Crystal record: KNS3 (R3m)

KNS3 was built from FrNO3 (R3m; itself a constructed crystal) by replacing O by S, then replacing Fr by K.

How was it computed?
Our DFT code relaxed the cell in r2SCAN, with our DFT code's soft PAW datasets, plane waves to 500 eV, Gaussian smearing of 0.1 eV. A copy was also relaxed with the hybrid HSE06 (our DFT code), PBEsol (our DFT code) and the machine-learned potential PET-MAD-S 1.6.

Computing times, on virtual CPUs of a shared Intel Xeon server
Method | k-points | One run
r2SCAN (our DFT code) | 8×8×8 | 2.9 min on 1 CPU
PBEsol (our DFT code) | 8×8×8 | 92 s on 1 CPU
MS-B86bl (VASP) | 8×8×8 | not given
r2SCAN+SOC (our DFT code) | 8×8×8 | 5.6 min on 2 CPUs
HSE06 (our DFT code) | 8×8×8 | 3.8 min on 6 CPUs
PET-MAD-S 1.6 | n/a | under 1 s on 1 CPU
One run is the wall time to compute the 5-atom cell from scratch, at fixed geometry with those k-points, plus any analysis of its bands, orbitals and charges, which differs between methods.

The formation energy's elemental references include the S8 molecule.

What does the calculation predict?
Property | r2SCAN | HSE06 | PBEsol | PET-MAD-S 1.6
Band gap (eV) | 0.00 | 0.37 | 0.00 | n/a
Formation energy (eV/atom) | −0.056 | 0.049 | −0.032 | −0.095
Volume per atom (Å³) | 24.18 | 27.19 | 22.52 | 24.69
Harmonic-mean electron mass (m_e) | n/a | 0.519 | n/a | n/a
Harmonic-mean hole mass (m_e) | n/a | 1.00 | n/a | n/a
Highest TO phonon at Γ (cm⁻¹) | 813 | 856 | 807 | 832

It has no band gap in r2SCAN.

What is known of its stability?
At 0 K, r2SCAN finds no imaginary vibration at the zone centre, though PBEsol finds it unstable, with imaginary vibration at the zone centre (down to 42i cm⁻¹).

Where are the atoms?
The crystal is trigonal (R3m). Its primitive cell in extended XYZ format, in Å:
5
Lattice="3.3039 1.9075 3.1967 -3.3039 1.9075 3.1967 0 -3.815 3.1967" pbc="T T T"
N 0 0 4.13
S 1.452 -0.838 4.113
S 0 1.676 4.113
S -1.452 -0.838 4.113
K 0 0 0.86